Relaxed structures from a DFT study of Ga at the Σ5 (210)[001] symmetric tilt grain boundary in fcc Ag

They can include metastable forms and reference structures, such as a clean host or a free molecule. Learned potentials proposed many of the starting structures, and made any amorphous part.

A slab (Ag115Ga), relaxed in r2SCAN with the first 14 atoms held:
116
Lattice="8.2101 0 0 0 9.1792 0 0 0 39.11" pbc="T T F"
Ag 3.078 1.824 18.269
Ag 1.123 6.32 18.259
Ag 5.03 6.319 18.262
Ag 7.179 1.344 18.791
Ag 3.076 8.377 19.001
Ag 0.474 3.728 19.126
Ag 5.678 3.731 19.127
Ag 0.474 8.318 19.984
Ag 5.678 8.321 19.983
Ag 3.076 3.787 20.109
Ag 7.179 5.934 20.319
Ag 5.03 1.729 20.848
Ag 3.078 6.414 20.842
Ag 1.123 1.731 20.851
Ag 3.088 0.965 6.446
Ag 7.183 0.961 6.444
Ag 5.137 5.548 6.466
Ag 5.135 2.8 7.208
Ag 7.173 7.374 7.244
Ag 1.03 2.745 7.254
Ag 3.099 7.374 7.252
Ag 5.136 0.021 8.104
Ag 3.031 4.601 8.056
Ag 7.239 4.602 8.063
Ag 1.032 9.159 8.085
Ag 1.027 6.429 8.98
Ag 3.088 1.883 9.075
Ag 7.18 1.882 9.071
Ag 5.139 6.457 9.073
Ag 1.029 3.713 9.952
Ag 5.134 3.707 9.969
Ag 3.066 8.293 9.978
Ag 7.201 8.296 9.971
Ag 1.03 0.941 10.898
Ag 5.131 0.934 10.894
Ag 3.072 5.528 10.861
Ag 7.194 5.526 10.877
Ag 3.077 2.769 11.813
Ag 7.19 2.766 11.8
Ag 1.021 7.359 11.801
Ag 5.14 7.36 11.799
Ag 3.08 0.024 12.749
Ag 7.184 0.025 12.743
Ag 1.033 4.603 12.713
Ag 5.126 4.606 12.715
Ag 3.079 6.447 13.618
Ag 1.027 1.852 13.68
Ag 5.132 1.855 13.674
Ag 7.185 6.44 13.67
Ag 7.183 3.672 14.518
Ag 3.08 3.662 14.576
Ag 1.016 8.278 14.568
Ag 5.14 8.278 14.561
Ag 3.078 0.941 15.519
Ag 7.182 0.951 15.541
Ag 1.07 5.518 15.452
Ag 5.086 5.522 15.453
Ag 3.076 7.336 16.377
Ag 0.966 2.752 16.479
Ag 5.188 2.75 16.482
Ag 7.181 7.414 16.476
Ag 7.18 4.738 17.115
Ag 0.996 0.008 17.32
Ag 5.154 0.005 17.316
Ag 3.077 4.507 17.344
Ag 0.996 4.601 21.791
Ag 5.152 4.607 21.788
Ag 3.073 9.101 21.767
Ag 7.18 0.152 21.995
Ag 7.179 2.832 22.623
Ag 0.965 7.344 22.628
Ag 5.185 7.348 22.631
Ag 3.075 2.749 22.733
Ag 3.074 5.538 23.591
Ag 7.181 5.549 23.569
Ag 1.067 0.934 23.664
Ag 5.084 0.938 23.659
Ag 1.012 3.695 24.54
Ag 5.141 3.708 24.529
Ag 3.075 8.258 24.535
Ag 7.183 8.269 24.593
Ag 7.183 1.859 25.442
Ag 1.025 6.449 25.432
Ag 5.129 6.455 25.437
Ag 3.074 1.865 25.497
Ag 1.028 0.022 26.404
Ag 5.124 0.027 26.403
Ag 3.072 4.624 26.363
Ag 7.186 4.625 26.367
Ag 1.02 2.78 27.315
Ag 5.136 2.8 27.268
Ag 3.078 7.372 27.3
Ag 7.182 7.367 27.313
Ag 7.199 0.95 28.236
Ag 5.127 5.543 28.211
Ag 1.026 5.551 28.22
Ag 3.059 0.949 28.256
Ag 3.049 3.727 29.14
Ag 7.213 3.731 29.145
Ag 1.025 8.316 29.167
Ag 5.129 8.318 29.152
Ag 5.134 1.91 29.953
Ag 3.083 6.495 30.044
Ag 7.175 6.495 30.049
Ag 1.021 1.861 30.153
Ag 5.13 4.652 30.984
Ag 3.014 0.025 31.081
Ag 7.245 0.028 31.078
Ag 1.027 4.553 31.064
Ag 3.166 2.765 31.877
Ag 7.093 2.766 31.882
Ag 1.025 7.331 31.866
Ag 5.13 7.432 31.94
Ga 5.127 0.934 32.465
Ag 7.163 5.55 32.668
Ag 3.098 5.553 32.665

A slab (Ag115Ga), relaxed in r2SCAN with the first 14 atoms held:
116
Lattice="8.2101 0 0 0 9.1792 0 0 0 39.11" pbc="T T F"
Ag 3.078 1.824 18.269
Ag 1.123 6.32 18.259
Ag 5.03 6.319 18.262
Ag 7.179 1.344 18.791
Ag 3.076 8.377 19.001
Ag 0.474 3.728 19.126
Ag 5.678 3.731 19.127
Ag 0.474 8.318 19.984
Ag 5.678 8.321 19.983
Ag 3.076 3.787 20.109
Ag 7.179 5.934 20.319
Ag 5.03 1.729 20.848
Ag 3.078 6.414 20.842
Ag 1.123 1.731 20.851
Ag 3.086 0.974 6.447
Ag 7.179 0.971 6.445
Ag 5.131 5.558 6.465
Ag 5.131 2.809 7.208
Ag 7.169 7.383 7.245
Ag 1.027 2.754 7.253
Ag 3.096 7.382 7.253
Ag 5.132 0.03 8.105
Ag 3.027 4.609 8.055
Ag 7.236 4.611 8.062
Ag 1.029 9.167 8.086
Ag 1.024 6.437 8.982
Ag 3.084 1.891 9.076
Ag 7.178 1.89 9.071
Ag 5.136 6.465 9.072
Ag 1.026 3.72 9.951
Ag 5.13 3.714 9.969
Ag 3.063 8.301 9.979
Ag 7.199 8.303 9.972
Ag 1.027 0.948 10.899
Ag 5.128 0.941 10.894
Ag 3.069 5.535 10.861
Ag 7.191 5.533 10.878
Ag 3.074 2.775 11.813
Ag 7.188 2.771 11.8
Ag 1.019 7.365 11.803
Ag 5.138 7.367 11.799
Ag 7.182 0.03 12.744
Ag 1.031 4.608 12.712
Ag 5.124 4.611 12.715
Ag 3.078 0.029 12.75
Ag 3.077 6.452 13.618
Ag 1.026 1.855 13.682
Ag 5.13 1.859 13.674
Ag 7.183 6.444 13.671
Ag 7.181 3.676 14.519
Ag 3.078 3.664 14.576
Ag 1.014 8.282 14.569
Ag 5.139 8.282 14.561
Ag 3.077 0.944 15.521
Ag 7.181 0.953 15.541
Ag 1.069 5.521 15.45
Ag 5.085 5.524 15.453
Ag 3.075 7.338 16.376
Ag 0.966 2.753 16.479
Ag 5.187 2.752 16.483
Ag 7.181 7.418 16.48
Ag 7.181 4.74 17.116
Ag 0.996 0.01 17.32
Ag 5.152 0.006 17.314
Ag 3.075 4.509 17.344
Ag 0.995 4.598 21.788
Ag 5.153 4.596 21.792
Ag 3.075 9.097 21.767
Ag 7.179 0.147 21.997
Ag 7.181 2.824 22.633
Ag 0.967 7.342 22.629
Ag 5.184 7.341 22.625
Ag 3.075 2.747 22.729
Ag 3.077 5.534 23.588
Ag 7.18 5.546 23.559
Ag 1.067 0.929 23.658
Ag 5.083 0.931 23.657
Ag 1.013 3.693 24.537
Ag 5.14 3.693 24.538
Ag 3.078 8.253 24.539
Ag 7.179 8.261 24.592
Ag 7.183 1.853 25.442
Ag 1.025 6.443 25.432
Ag 5.129 6.446 25.434
Ag 3.072 1.856 25.486
Ag 1.024 0.01 26.395
Ag 5.124 0.016 26.401
Ag 3.075 4.614 26.357
Ag 7.182 4.62 26.356
Ag 1.018 2.769 27.301
Ag 5.131 2.779 27.285
Ag 3.073 7.357 27.299
Ag 7.187 7.357 27.311
Ag 3.056 0.934 28.24
Ag 7.193 0.938 28.229
Ag 1.022 5.533 28.215
Ag 5.128 5.534 28.213
Ag 3.053 3.713 29.119
Ag 7.191 3.71 29.113
Ag 5.134 8.305 29.149
Ag 1.037 8.308 29.165
Ag 5.119 1.879 29.985
Ag 3.089 6.481 30.037
Ag 7.178 6.484 30.04
Ag 1.023 1.847 30.139
Ag 1.028 4.546 31.037
Ag 5.133 4.589 30.995
Ag 3.055 0.012 31.08
Ag 7.267 0.03 31.055
Ga 7.195 2.78 31.773
Ag 3.103 2.784 31.858
Ag 1.016 7.312 31.859
Ag 5.167 7.402 31.913
Ag 5.217 1.054 32.601
Ag 7.168 5.458 32.647
Ag 3.104 5.563 32.649

A slab (Ag115Ga), relaxed in r2SCAN with the first 14 atoms held:
116
Lattice="8.2101 0 0 0 9.1792 0 0 0 39.11" pbc="T T F"
Ag 3.078 1.824 18.269
Ag 1.123 6.32 18.259
Ag 5.03 6.319 18.262
Ag 7.179 1.344 18.791
Ag 3.076 8.377 19.001
Ag 0.474 3.728 19.126
Ag 5.678 3.731 19.127
Ag 0.474 8.318 19.984
Ag 5.678 8.321 19.983
Ag 3.076 3.787 20.109
Ag 7.179 5.934 20.319
Ag 5.03 1.729 20.848
Ag 3.078 6.414 20.842
Ag 1.123 1.731 20.851
Ag 3.089 0.968 6.454
Ag 7.181 0.963 6.452
Ag 5.137 5.553 6.47
Ag 5.134 2.803 7.216
Ag 7.173 7.376 7.249
Ag 1.029 2.749 7.259
Ag 3.098 7.376 7.257
Ag 5.135 0.024 8.111
Ag 3.031 4.605 8.06
Ag 7.238 4.606 8.067
Ag 1.031 9.161 8.093
Ag 1.027 6.432 8.987
Ag 3.087 1.886 9.08
Ag 7.18 1.885 9.076
Ag 5.138 6.46 9.077
Ag 1.028 3.716 9.954
Ag 5.133 3.71 9.975
Ag 3.066 8.296 9.983
Ag 7.2 8.298 9.976
Ag 1.03 0.943 10.903
Ag 5.13 0.937 10.898
Ag 3.071 5.529 10.865
Ag 7.193 5.529 10.881
Ag 3.076 2.771 11.816
Ag 7.19 2.768 11.803
Ag 1.02 7.362 11.806
Ag 5.14 7.362 11.802
Ag 7.184 0.027 12.748
Ag 1.032 4.604 12.714
Ag 5.126 4.608 12.719
Ag 3.079 0.026 12.753
Ag 3.079 6.449 13.621
Ag 1.027 1.853 13.685
Ag 5.131 1.856 13.676
Ag 7.185 6.441 13.674
Ag 7.183 3.673 14.52
Ag 3.079 3.663 14.577
Ag 1.016 8.281 14.572
Ag 5.141 8.279 14.563
Ag 3.079 0.942 15.522
Ag 7.181 0.952 15.543
Ag 1.07 5.519 15.451
Ag 5.086 5.523 15.456
Ag 3.076 7.338 16.378
Ag 0.966 2.752 16.481
Ag 5.188 2.752 16.482
Ag 7.182 7.416 16.481
Ag 7.181 4.737 17.115
Ag 0.996 0.01 17.322
Ag 5.153 0.006 17.316
Ag 3.076 4.508 17.344
Ag 0.995 4.599 21.79
Ag 5.154 4.591 21.795
Ag 3.076 9.099 21.763
Ag 7.181 0.153 21.992
Ag 7.181 2.827 22.631
Ag 0.967 7.342 22.631
Ag 5.188 7.341 22.619
Ag 3.077 2.747 22.733
Ag 3.077 5.532 23.587
Ag 7.182 5.543 23.565
Ag 1.069 0.934 23.659
Ag 5.086 0.936 23.655
Ag 1.016 3.691 24.537
Ag 3.077 8.258 24.526
Ag 5.14 3.692 24.553
Ag 7.184 8.268 24.582
Ag 7.184 1.853 25.443
Ag 1.026 6.447 25.43
Ag 5.128 6.447 25.422
Ag 3.077 1.858 25.494
Ag 1.029 0.021 26.401
Ag 5.126 0.022 26.394
Ag 3.072 4.616 26.357
Ag 7.188 4.615 26.361
Ag 1.019 2.777 27.309
Ag 5.137 2.767 27.31
Ag 3.081 7.372 27.275
Ag 7.181 7.369 27.29
Ag 7.195 0.939 28.247
Ag 1.028 5.537 28.203
Ag 5.129 5.528 28.188
Ag 3.067 0.939 28.263
Ag 3.085 3.708 29.125
Ag 7.178 3.711 29.132
Ag 5.132 8.321 29.149
Ag 1.025 8.293 29.151
Ag 5.137 1.868 30.045
Ag 3.103 6.485 29.982
Ag 7.159 6.481 29.988
Ag 1.026 1.852 30.118
Ag 1.028 4.574 30.968
Ag 5.133 4.641 31.047
Ag 2.964 9.166 31.115
Ag 7.297 9.167 31.111
Ga 1.023 7.319 31.777
Ag 3.097 2.808 31.851
Ag 7.169 2.806 31.859
Ag 5.132 7.405 31.898
Ag 5.131 0.965 32.625
Ag 3.004 5.646 32.614
Ag 7.261 5.644 32.62

A slab (Ag115Ga), relaxed in r2SCAN with the first 14 atoms held:
116
Lattice="8.2101 0 0 0 9.1792 0 0 0 39.11" pbc="T T F"
Ag 3.078 1.824 18.269
Ag 1.123 6.32 18.259
Ag 5.03 6.319 18.262
Ag 7.179 1.344 18.791
Ag 3.076 8.377 19.001
Ag 0.474 3.728 19.126
Ag 5.678 3.731 19.127
Ag 0.474 8.318 19.984
Ag 5.678 8.321 19.983
Ag 3.076 3.787 20.109
Ag 7.179 5.934 20.319
Ag 5.03 1.729 20.848
Ag 3.078 6.414 20.842
Ag 1.123 1.731 20.851
Ag 3.087 0.968 6.447
Ag 7.181 0.963 6.448
Ag 5.134 5.552 6.463
Ag 5.133 2.804 7.209
Ag 7.173 7.376 7.243
Ag 1.029 2.748 7.253
Ag 3.098 7.376 7.251
Ag 5.133 0.024 8.105
Ag 3.03 4.605 8.053
Ag 7.238 4.606 8.06
Ag 1.032 9.161 8.087
Ag 1.026 6.432 8.983
Ag 3.086 1.886 9.075
Ag 7.179 1.886 9.072
Ag 5.139 6.459 9.071
Ag 1.029 3.716 9.95
Ag 5.132 3.71 9.969
Ag 3.065 8.296 9.98
Ag 7.2 8.299 9.971
Ag 1.029 0.943 10.899
Ag 5.13 0.937 10.895
Ag 3.071 5.53 10.859
Ag 7.193 5.528 10.877
Ag 3.075 2.771 11.811
Ag 7.19 2.768 11.801
Ag 1.019 7.362 11.804
Ag 5.14 7.362 11.798
Ag 7.184 0.027 12.744
Ag 1.033 4.605 12.711
Ag 5.125 4.608 12.714
Ag 3.079 0.027 12.751
Ag 3.079 6.449 13.617
Ag 1.027 1.853 13.681
Ag 5.131 1.856 13.674
Ag 7.184 6.441 13.671
Ag 7.182 3.674 14.519
Ag 3.079 3.662 14.573
Ag 1.015 8.28 14.569
Ag 5.14 8.28 14.56
Ag 3.079 0.942 15.523
Ag 7.181 0.953 15.541
Ag 1.07 5.518 15.45
Ag 5.085 5.522 15.453
Ag 3.075 7.337 16.376
Ag 0.966 2.751 16.478
Ag 5.188 2.75 16.483
Ag 7.182 7.416 16.476
Ag 7.18 4.738 17.116
Ag 0.995 0.009 17.32
Ag 5.154 0.004 17.315
Ag 3.077 4.507 17.343
Ag 0.996 4.604 21.789
Ag 5.152 4.598 21.794
Ag 3.076 9.099 21.768
Ag 7.181 0.165 21.984
Ag 7.181 2.835 22.636
Ag 0.963 7.346 22.628
Ag 5.189 7.345 22.625
Ag 3.076 2.75 22.732
Ag 3.079 5.539 23.593
Ag 7.179 5.547 23.57
Ag 1.069 0.939 23.66
Ag 5.085 0.94 23.657
Ag 1.017 3.699 24.542
Ag 3.078 8.261 24.533
Ag 5.139 3.698 24.551
Ag 7.184 8.281 24.569
Ag 7.184 1.864 25.442
Ag 1.026 6.451 25.43
Ag 5.13 6.455 25.438
Ag 3.077 1.867 25.494
Ag 1.034 0.026 26.4
Ag 5.122 0.031 26.397
Ag 3.075 4.624 26.366
Ag 7.185 4.627 26.374
Ag 1.015 2.784 27.31
Ag 5.142 2.785 27.313
Ag 3.076 7.374 27.298
Ag 7.187 7.386 27.271
Ag 7.194 0.958 28.232
Ag 1.034 5.547 28.215
Ag 5.121 5.542 28.216
Ag 3.07 0.959 28.259
Ag 3.065 3.718 29.134
Ag 7.2 3.728 29.147
Ag 5.12 8.324 29.146
Ag 1.037 8.328 29.164
Ag 5.14 1.887 30.047
Ag 3.082 6.5 30.039
Ag 7.174 6.513 29.962
Ag 1.031 1.861 30.149
Ag 7.244 0.053 31.042
Ag 1.037 4.581 31.041
Ag 5.126 4.634 31.018
Ag 3.02 -0.001 31.094
Ag 3.108 2.798 31.864
Ag 7.163 2.832 31.896
Ag 0.966 7.319 31.866
Ag 5.195 7.379 31.921
Ga 7.181 5.557 32.499
Ag 5.141 0.96 32.648
Ag 3.085 5.602 32.663

A slab (Ag116), relaxed in r2SCAN with the first 14 atoms held:
116
Lattice="8.2101 0 0 0 9.1792 0 0 0 39.11" pbc="T T F"
Ag 3.078 1.824 18.269
Ag 1.123 6.32 18.259
Ag 5.03 6.319 18.262
Ag 7.179 1.344 18.791
Ag 3.076 8.377 19.001
Ag 0.474 3.728 19.126
Ag 5.678 3.731 19.127
Ag 0.474 8.318 19.984
Ag 5.678 8.321 19.983
Ag 3.076 3.787 20.109
Ag 7.179 5.934 20.319
Ag 5.03 1.729 20.848
Ag 3.078 6.414 20.842
Ag 1.123 1.731 20.851
Ag 3.086 0.974 6.446
Ag 7.18 0.97 6.444
Ag 5.134 5.558 6.464
Ag 5.132 2.809 7.209
Ag 3.095 7.382 7.25
Ag 7.172 7.382 7.243
Ag 1.028 2.755 7.251
Ag 5.133 0.029 8.103
Ag 3.028 4.61 8.054
Ag 7.237 4.611 8.061
Ag 1.03 9.167 8.086
Ag 1.025 6.438 8.981
Ag 3.085 1.892 9.074
Ag 7.178 1.89 9.07
Ag 5.137 6.465 9.071
Ag 1.027 3.721 9.949
Ag 5.131 3.715 9.968
Ag 3.064 8.3 9.977
Ag 7.199 8.303 9.971
Ag 1.028 0.947 10.898
Ag 5.128 0.941 10.892
Ag 3.07 5.534 10.86
Ag 7.192 5.533 10.877
Ag 3.075 2.775 11.811
Ag 7.189 2.771 11.798
Ag 1.019 7.366 11.802
Ag 5.138 7.366 11.797
Ag 3.078 0.029 12.749
Ag 7.183 0.03 12.744
Ag 1.031 4.608 12.711
Ag 5.125 4.611 12.714
Ag 3.078 6.452 13.619
Ag 1.026 1.855 13.681
Ag 5.13 1.859 13.673
Ag 7.183 6.444 13.67
Ag 7.182 3.675 14.518
Ag 3.078 3.665 14.574
Ag 1.015 8.282 14.57
Ag 5.14 8.281 14.559
Ag 1.069 5.52 15.449
Ag 3.078 0.944 15.52
Ag 7.18 0.954 15.541
Ag 5.085 5.524 15.453
Ag 3.075 7.338 16.378
Ag 0.965 2.753 16.479
Ag 5.187 2.752 16.482
Ag 7.181 7.417 16.479
Ag 7.18 4.739 17.115
Ag 0.995 0.01 17.32
Ag 5.153 0.005 17.315
Ag 3.076 4.508 17.343
Ag 0.995 4.599 21.79
Ag 5.154 4.593 21.795
Ag 3.076 9.097 21.767
Ag 7.181 0.149 21.995
Ag 7.181 2.827 22.631
Ag 0.965 7.342 22.631
Ag 5.188 7.341 22.627
Ag 3.076 2.748 22.732
Ag 3.078 5.532 23.59
Ag 7.18 5.542 23.569
Ag 1.069 0.93 23.66
Ag 5.085 0.933 23.657
Ag 1.015 3.691 24.54
Ag 3.079 8.253 24.535
Ag 5.14 3.69 24.552
Ag 7.182 8.263 24.592
Ag 7.184 1.853 25.44
Ag 1.026 6.443 25.428
Ag 5.131 6.447 25.437
Ag 3.079 1.86 25.491
Ag 1.032 0.016 26.399
Ag 5.125 0.019 26.395
Ag 3.079 4.617 26.361
Ag 7.183 4.617 26.366
Ag 1.019 2.774 27.308
Ag 5.138 2.773 27.315
Ag 3.075 7.362 27.298
Ag 7.189 7.359 27.311
Ag 3.071 0.942 28.25
Ag 7.192 0.941 28.233
Ag 1.029 5.534 28.212
Ag 5.129 5.528 28.218
Ag 3.066 3.708 29.133
Ag 7.199 3.711 29.139
Ag 5.132 8.301 29.141
Ag 1.027 8.307 29.16
Ag 5.137 1.871 30.043
Ag 3.086 6.478 30.036
Ag 7.178 6.477 30.04
Ag 1.026 1.844 30.127
Ag 7.236 0.019 31.048
Ag 1.03 4.577 31.021
Ag 5.133 4.614 31.01
Ag 3.031 0.018 31.055
Ag 3.092 2.791 31.86
Ag 7.177 2.791 31.866
Ag 1.028 7.344 31.858
Ag 5.133 7.396 31.9
Ag 5.135 0.969 32.649
Ag 3.086 5.562 32.663
Ag 7.182 5.558 32.666
